Relaxed structures from a DFT study of the gas-phase ligand exchange NbBr5 + Al(C2H5)3 → Nb(C2H5)Br4 + Al(C2H5)2Br

They can include metastable forms and fragments. Learned potentials proposed many of the starting structures.

A free molecule (4 Br, 2 C, 5 H and 1 Nb atoms, singlet), relaxed in ωB97X-D3(BJ):
12
pbc="F F F"
Nb 1.125 0.554 -0.676
Br 1.716 -1.798 -1.066
Br 1.704 1.27 -2.886
Br 2.722 0.7 1.138
Br 0.118 2.696 -0.021
C -0.854 -0.219 -0.377
H -0.995 -1.093 -1.027
H -1.583 0.554 -0.656
C -0.958 -0.59 1.105
H -0.223 -1.36 1.387
H -0.813 0.284 1.758
H -1.959 -0.999 1.322

The products' complex (1 Al, 5 Br, 6 C, 15 H and 1 Nb atoms, singlet), relaxed in ωB97X-D3(BJ):
28
pbc="F F F"
Nb -0.727 -2.375 1.237
Br 1.527 -3.347 1.24
Br 0.375 -0.178 2.349
Br -1.802 -4.105 -0.032
Br 0.323 -1.273 -1.04
Br -1.385 -2.973 3.478
Al 0.891 0.76 0.149
C -0.446 2.113 -0.289
H -1.452 1.814 0.049
H -0.204 3.029 0.283
C -0.467 2.429 -1.794
H -1.191 3.219 -2.053
H 0.52 2.767 -2.153
H -0.732 1.539 -2.391
C -2.277 -1.026 0.645
H -2.116 -0.066 1.155
H -2.947 -1.626 1.31
C -2.917 -0.825 -0.717
H -3.051 -1.777 -1.251
H -2.298 -0.168 -1.343
H -3.905 -0.347 -0.607
C 2.818 1.016 0.056
H 3.075 1.868 0.714
H 3.064 1.36 -0.967
C 3.667 -0.209 0.419
H 3.456 -0.557 1.444
H 3.454 -1.059 -0.249
H 4.749 -0.004 0.359

An intermediate (1 Al, 5 Br, 6 C, 15 H and 1 Nb atoms, singlet), relaxed in ωB97X-D3(BJ):
28
pbc="F F F"
Nb 1.671 -1.872 1
Br 2.11 0.767 0.936
Br 1.507 -4.295 1.173
Br -0.01 -1.508 2.728
Br 3.617 -1.791 2.44
Br 2.838 -1.968 -1.144
Al -0.082 0.562 -0.022
C -0.191 -1.537 -0.462
H 0.082 -1.395 -1.517
H 0.094 -2.599 -0.283
C -1.724 -1.534 -0.306
H -2.158 -2.346 -0.912
H -2.187 -0.601 -0.667
H -2.031 -1.676 0.738
C -1.378 1.291 1.258
H -1.979 0.51 1.748
H -2.094 1.865 0.636
C -0.773 2.219 2.321
H -0.176 3.029 1.868
H -1.543 2.697 2.95
H -0.096 1.667 2.994
C -0.015 1.35 -1.813
H -0.984 1.159 -2.313
H -0.006 2.444 -1.636
C 1.142 0.971 -2.744
H 1.128 1.54 -3.689
H 2.12 1.149 -2.268
H 1.117 -0.098 -3.016

The reactants' complex (1 Al, 5 Br, 6 C, 15 H and 1 Nb atoms, singlet), relaxed in ωB97X-D3(BJ):
28
pbc="F F F"
Nb 1.359 -0.938 2.428
Br 3.662 -0.399 1.998
Br 1.547 -3.144 1.367
Br -1.131 -1.019 1.825
Br 0.903 1.261 3.42
Br 1.388 -1.94 4.588
Al -0.891 0.135 -0.561
C -1.462 -1.274 -1.797
H -2.532 -1.497 -1.628
H -1.423 -0.851 -2.82
C -0.638 -2.568 -1.738
H 0.435 -2.377 -1.913
H -0.957 -3.315 -2.484
H -0.714 -3.047 -0.748
C 1.049 0.193 -0.089
H 1.273 -0.882 0.079
H 1.037 0.781 0.854
C 2.099 0.78 -1.029
H 2.1 0.24 -1.99
H 3.123 0.736 -0.624
H 1.875 1.836 -1.248
C -1.917 1.792 -0.35
H -1.889 2.323 -1.322
H -2.983 1.541 -0.199
C -1.43 2.725 0.768
H -2.002 3.667 0.82
H -1.51 2.243 1.756
H -0.37 3 0.637
